Relaxed surfaces of BeCdTe2 (Pca21)

Miller indices refer to the conventional cell with roughly a = 7.3 Å, b = 8.6 Å, c = 14.0 Å. A slab's termination, or an adsorbate's site, needn't be the most stable one. Unless it was free, the lattice is the bulk crystal's, which may come from another functional.

A (010) slab (16 Be, 16 Cd and 32 Te atoms), relaxed in r2SCAN+rVV10:
64
Lattice="7.3152 0 0 0 14.0319 0 0 0 29.9182" pbc="T T F"
Te 5.338 0.623 7
Te 5.635 7.639 7
Te 0.92 4.588 7.464
Te 2.737 11.604 7.464
Cd 5.857 3.208 7.824
Cd 5.116 10.224 7.824
Be 0.323 6.844 7.95
Be 3.334 13.86 7.95
Te 1.871 1.115 9.335
Te 1.787 8.131 9.335
Cd 6.565 0.032 9.465
Be 1.852 3.592 9.491
Cd 4.408 7.048 9.465
Be 1.805 10.608 9.491
Te 4.191 4.266 9.8
Te 6.782 11.282 9.8
Te 0.545 4.263 11.478
Te 3.112 11.279 11.478
Cd 2.944 0.049 11.73
Be 5.526 3.552 11.732
Cd 0.714 7.065 11.73
Be 5.447 10.568 11.732
Te 5.552 1.102 11.893
Te 5.421 8.118 11.893
Te 4.503 4.594 13.687
Te 6.47 11.61 13.687
Cd 1.889 3.54 13.837
Cd 1.769 10.556 13.837
Be 6.558 0.039 13.864
Be 4.415 7.055 13.864
Te 1.593 0.746 14.094
Te 2.065 7.762 14.094
Te 5.25 0.746 15.825
Te 5.723 7.762 15.825
Be 2.9 0.039 16.054
Cd 5.547 3.54 16.081
Be 0.758 7.055 16.054
Cd 5.426 10.556 16.081
Te 0.846 4.594 16.231
Te 2.812 11.61 16.231
Te 1.895 1.102 18.025
Te 1.763 8.118 18.025
Cd 6.602 0.049 18.188
Be 1.869 3.552 18.186
Cd 4.371 7.065 18.188
Be 1.789 10.568 18.186
Te 4.203 4.263 18.44
Te 6.77 11.279 18.44
Te 0.533 4.266 20.119
Te 3.124 11.282 20.119
Be 5.51 3.592 20.427
Be 5.463 10.608 20.427
Cd 2.907 0.032 20.454
Cd 0.75 7.048 20.454
Te 5.528 1.115 20.583
Te 5.445 8.131 20.583
Be 3.981 6.844 21.968
Be 6.992 13.86 21.968
Cd 2.199 3.208 22.094
Cd 1.458 10.224 22.094
Te 4.578 4.588 22.455
Te 6.395 11.604 22.455
Te 1.681 0.623 22.919
Te 1.977 7.639 22.919

A (010) slab (16 Be, 16 Cd and 32 Te atoms), relaxed in r2SCAN+rVV10:
64
Lattice="7.3152 0 0 0 14.0319 0 0 0 29.9626" pbc="T T F"
Te 0.594 4.256 7.025
Te 3.064 11.272 7.025
Te 5.791 1.032 7.406
Te 5.182 8.048 7.406
Be 5.932 3.344 7.918
Be 5.041 10.36 7.918
Cd 0.255 6.816 7.962
Cd 3.403 13.832 7.962
Te 4.454 4.556 9.342
Te 6.519 11.572 9.342
Be 6.555 0.032 9.491
Cd 1.802 3.55 9.455
Be 4.418 7.048 9.491
Cd 1.855 10.566 9.455
Te 1.592 0.754 9.838
Te 2.066 7.77 9.838
Te 5.272 0.728 11.496
Te 5.7 7.744 11.496
Be 2.918 0.042 11.777
Cd 5.524 3.527 11.763
Be 0.74 7.058 11.777
Cd 5.449 10.543 11.763
Te 0.831 4.584 11.923
Te 2.827 11.6 11.923
Te 1.903 1.099 13.726
Te 1.754 8.115 13.726
Cd 6.623 0.035 13.863
Be 1.859 3.54 13.894
Cd 4.35 7.051 13.863
Be 1.799 10.556 13.894
Te 4.188 4.255 14.126
Te 6.785 11.271 14.126
Te 0.53 4.255 15.836
Te 3.127 11.271 15.836
Cd 2.965 0.035 16.099
Be 5.517 3.54 16.069
Cd 0.693 7.051 16.099
Be 5.456 10.556 16.069
Te 5.561 1.099 16.236
Te 5.412 8.115 16.236
Te 4.488 4.584 18.04
Te 6.485 11.6 18.04
Be 6.575 0.042 18.186
Cd 1.866 3.527 18.2
Be 4.398 7.058 18.186
Cd 1.791 10.543 18.2
Te 1.615 0.728 18.466
Te 2.043 7.744 18.466
Te 5.25 0.754 20.124
Te 5.723 7.77 20.124
Be 2.897 0.032 20.471
Cd 5.46 3.55 20.507
Be 0.76 7.048 20.471
Cd 5.513 10.566 20.507
Te 0.796 4.556 20.621
Te 2.861 11.572 20.621
Be 2.274 3.344 22.045
Cd 3.912 6.816 22
Be 1.383 10.36 22.045
Cd 7.06 13.832 22
Te 2.134 1.032 22.557
Te 1.524 8.048 22.557
Te 4.251 4.256 22.938
Te 6.722 11.272 22.938

A (320) slab (40 Be, 40 Cd and 80 Te atoms), relaxed in r2SCAN+rVV10:
160
Lattice="14.0319 0 0 0 29.7955 0 0 0 23.4879" pbc="T T F"
Te 13.367 24.115 7.005
Te 5.856 1.912 7.123
Te 2.409 26.661 7.073
Te 9.873 29.17 7.139
Te 13.049 1.759 7.243
Te 13.265 16.119 7.223
Te 2.771 19.371 7.245
Te 2.42 3.899 7.311
Te 5.896 8.943 7.335
Te 9.866 21.164 7.332
Te 6.473 24.443 7.388
Te 9.353 6.874 7.508
Te 12.929 8.654 7.505
Te 2.788 11.461 7.523
Te 6.46 16.569 7.597
Te 9.369 13.823 7.695
Cd 3.751 16.88 7.931
Cd 0.223 18.58 7.863
Cd 10.815 23.684 7.944
Cd 3.767 24.405 7.876
Be 0.272 26.077 7.905
Be 10.848 1.347 8.015
Be 3.659 2.005 7.987
Be 0.171 3.664 8.047
Cd 10.643 16.248 8.033
Cd 7.293 21.886 7.99
Cd 7.254 29.484 7.977
Be 10.65 8.754 8.133
Be 3.67 9.322 8.06
Cd 0.13 11.034 8.06
Be 7.106 7.13 8.224
Be 7.164 14.424 8.253
Te 2.388 7.819 9.369
Te 2.364 14.974 9.422
Be 13.913 15.244 9.409
Be 3.417 20.205 9.44
Cd 13.99 22.788 9.41
Cd 13.989 0.402 9.505
Te 13.259 5.34 9.468
Be 13.939 7.724 9.522
Te 9.733 10.429 9.534
Be 3.379 12.73 9.523
Te 5.838 12.884 9.472
Te 12.865 12.996 9.545
Te 5.888 20.023 9.525
Be 10.457 20.322 9.531
Cd 3.461 27.653 9.478
Cd 10.473 27.836 9.532
Cd 6.935 2.816 9.564
Cd 3.439 5.208 9.576
Cd 10.424 5.395 9.634
Cd 6.914 10.265 9.602
Be 10.41 12.796 9.638
Be 6.977 17.801 9.641
Be 6.993 25.257 9.622
Te 13.293 27.449 9.591
Te 2.757 0.586 9.666
Te 9.777 2.64 9.713
Te 9.428 18.093 9.705
Te 12.911 20.174 9.69
Te 2.753 22.576 9.706
Te 6.24 5.575 9.811
Te 9.467 25.206 9.846
Te 6.277 27.63 9.833
Te 13.269 16.556 11.438
Te 2.405 19.071 11.392
Be 13.956 18.942 11.533
Te 9.764 21.631 11.506
Te 5.904 24.126 11.542
Cd 3.428 16.441 11.6
Te 13.252 8.717 11.701
Cd 3.448 9.005 11.704
Cd 13.918 11.475 11.675
Te 2.701 11.736 11.684
Cd 6.94 21.517 11.66
Be 3.451 23.902 11.65
Be 10.502 23.976 11.695
Te 12.954 24.125 11.689
Te 2.429 26.138 11.655
Be 13.981 26.362 11.676
Te 5.938 1.372 11.799
Be 3.486 1.521 11.793
Be 10.467 1.595 11.838
Cd 13.956 3.98 11.827
Te 9.717 13.761 11.804
Cd 6.902 14.022 11.812
Cd 10.464 16.492 11.784
Te 6.236 16.78 11.787
Be 6.965 28.931 11.812
Te 9.445 29.155 11.833
Te 12.92 1.371 11.946
Cd 10.444 9.056 11.888
Te 2.748 3.866 11.982
Be 6.94 6.555 11.955
Te 6.253 8.941 12.049
Te 9.421 6.426 12.096
Te 2.451 0.291 13.642
Te 13.256 19.922 13.677
Te 13.293 27.663 13.655
Te 9.769 2.921 13.782
Te 5.896 5.324 13.798
Te 2.412 7.404 13.783
Be 13.993 7.696 13.846
Te 2.761 22.857 13.775
Te 9.773 24.911 13.822
Be 14.009 0.24 13.866
Te 5.849 12.501 13.943
Be 3.394 12.701 13.85
Cd 13.93 15.232 13.886
Cd 3.408 20.102 13.854
Cd 10.455 20.29 13.912
Cd 13.951 22.682 13.924
Te 6.277 27.843 13.897
Be 3.441 5.175 13.956
Be 10.433 5.292 14.048
Te 12.904 5.474 13.963
Te 12.854 12.614 14.016
Be 10.395 12.767 13.965
Te 2.717 15.069 13.954
Be 6.923 17.774 13.966
Te 6.243 20.157 14.02
Cd 6.973 25.095 13.982
Cd 3.457 27.456 13.956
Cd 10.477 27.64 14.01
Cd 6.974 2.709 14.078
Be 6.897 10.253 14.079
Te 9.38 10.523 14.066
Te 9.404 17.678 14.119
Be 0.148 11.073 15.235
Be 0.09 18.367 15.263
Cd 7.146 14.463 15.428
Be 10.686 16.175 15.428
Be 3.634 16.744 15.355
Be 7.187 21.833 15.441
Cd 3.799 1.813 15.544
Cd 0.277 3.611 15.498
Cd 3.627 9.249 15.455
Be 10.675 23.492 15.501
Be 3.832 24.15 15.473
Cd 0.239 25.809 15.511
Cd 10.783 1.092 15.612
Cd 7.239 6.917 15.625
Cd 10.767 8.617 15.557
Be 7.288 29.216 15.583
Te 2.353 11.674 15.793
Te 13.476 8.928 15.891
Te 9.804 14.037 15.965
Te 5.913 16.843 15.983
Te 2.337 18.623 15.98
Te 13.489 1.054 16.1
Te 2.85 4.334 16.156
Te 9.787 6.126 16.243
Te 12.912 16.555 16.153
Te 9.436 21.598 16.177
Te 6.033 23.738 16.245
Te 6.249 9.378 16.265
Te 2.857 26.123 16.349
Te 12.872 23.585 16.364
Te 9.425 28.632 16.415
Te 6.351 1.383 16.483

A (110) slab (16 Be, 16 Cd and 32 Te atoms), relaxed in r2SCAN+rVV10:
64
Lattice="11.3301 0 0 0 14.0319 0 0 0 25.3037" pbc="T T F"
Te 10.459 2.45 7.172
Te 1.193 5.835 7.334
Te 1.268 13.045 7.478
Be 10.605 0.22 7.91
Te 3.666 9.86 7.858
Te 6.122 2.424 8.224
Be 0.902 3.645 8.156
Be 1.564 10.854 8.322
Cd 3.178 7.232 8.63
Te 8.611 13.264 8.846
Cd 8.581 3.594 8.994
Te 8.239 6.381 9.033
Be 6.503 0.355 9.179
Cd 10.943 6.734 9.509
Te 0.05 9.652 9.725
Cd 8.841 10.668 9.759
Cd 2.218 13.98 9.947
Te 1.986 2.741 10.07
Cd 4.717 3.456 10.388
Cd 4.506 10.428 10.466
Te 4.903 13.262 10.557
Te 4.655 6.254 10.809
Be 7.061 6.892 11.063
Te 7.009 9.388 11.326
Cd 9.563 14.011 11.533
Te 9.584 2.774 11.612
Be 0.606 3.455 11.946
Te 0.792 5.905 11.985
Be 0.583 10.421 12.027
Te 0.74 12.878 12.105
Be 2.976 6.946 12.472
Te 2.772 9.423 12.473
Te 5.719 2.407 12.831
Be 5.515 13.962 12.831
Te 7.75 5.862 13.199
Be 7.908 3.405 13.277
Te 7.699 12.921 13.318
Be 7.885 10.471 13.358
Te 10.237 9.79 13.692
Cd 10.258 6.995 13.771
Te 1.482 2.372 13.978
Be 1.43 13.908 14.241
Te 3.836 13.27 14.495
Te 3.588 6.246 14.747
Cd 3.985 3.412 14.838
Cd 3.774 10.472 14.915
Te 6.505 9.757 15.234
Cd 6.273 6.964 15.357
Cd 10.98 3.652 15.545
Te 8.441 2.636 15.579
Cd 8.878 13.749 15.795
Be 1.988 7.371 16.125
Cd 11.24 10.61 16.309
Te 0.252 13.397 16.271
Te 11.21 6.248 16.458
Cd 5.313 0.216 16.674
Be 6.927 3.838 16.982
Te 2.369 9.44 17.08
Be 7.589 10.661 17.148
Te 4.825 2.844 17.446
Be 9.216 7.236 17.394
Te 7.223 6.029 17.826
Te 7.298 12.851 17.969
Te 9.362 9.466 18.132

A (100) slab (16 Be, 16 Cd and 32 Te atoms), relaxed in r2SCAN+rVV10:
64
Lattice="8.652 0 0 0 14.0319 0 0 0 27.9155" pbc="T T F"
Te 3.474 10.059 6.939
Te 7.375 9.465 7.351
Cd 3.286 7.581 7.876
Be 7.491 7.3 8.065
Te 0.866 13.438 8.123
Te 5.543 5.923 8.282
Te 5.68 12.994 8.266
Be 5.415 10.585 8.361
Cd 1.086 10.652 8.37
Te 0.918 6.323 8.709
Cd 1.099 3.599 9.08
Be 5.474 3.713 9.103
Te 7.352 2.36 9.462
Cd 3.279 13.643 9.452
Be 7.594 13.742 9.516
Te 3.526 2.593 9.829
Te 5.181 9.828 10.76
Cd 5.38 7.061 11.021
Be 1.103 7.029 11.107
Te 1.295 9.464 11.063
Te 7.758 13.259 11.926
Be 3.245 3.432 12.142
Cd 7.532 3.46 12.13
Te 3.049 5.885 12.068
Be 3.246 10.468 12.13
Cd 7.549 10.463 12.132
Te 3.032 12.902 12.177
Te 7.757 6.27 12.328
Te 1.276 2.393 13.149
Be 1.081 13.949 13.194
Cd 5.386 13.955 13.234
Te 5.177 2.724 13.455
Te 3.475 9.74 14.461
Cd 3.266 6.939 14.681
Be 7.571 6.933 14.721
Te 7.376 9.409 14.766
Te 0.895 13.286 15.588
Te 5.62 5.886 15.739
Cd 1.103 3.447 15.783
Be 5.406 3.452 15.786
Be 5.407 10.448 15.774
Cd 1.12 10.476 15.786
Te 5.603 12.901 15.848
Te 0.894 6.243 15.99
Be 7.549 0.013 16.809
Cd 3.272 0.045 16.894
Te 7.357 2.448 16.852
Te 3.471 2.812 17.155
Te 5.126 9.609 18.086
Be 1.058 6.726 18.4
Cd 5.373 6.627 18.464
Te 1.3 9.376 18.454
Cd 7.553 10.615 18.836
Be 3.179 10.729 18.812
Te 7.734 13.339 19.206
Cd 7.566 3.636 19.546
Be 3.237 3.569 19.555
Te 2.972 5.978 19.65
Te 3.109 12.939 19.634
Te 7.786 6.422 19.792
Be 1.161 0.284 19.851
Cd 5.366 0.565 20.04
Te 1.277 2.45 20.564
Te 5.178 3.043 20.976
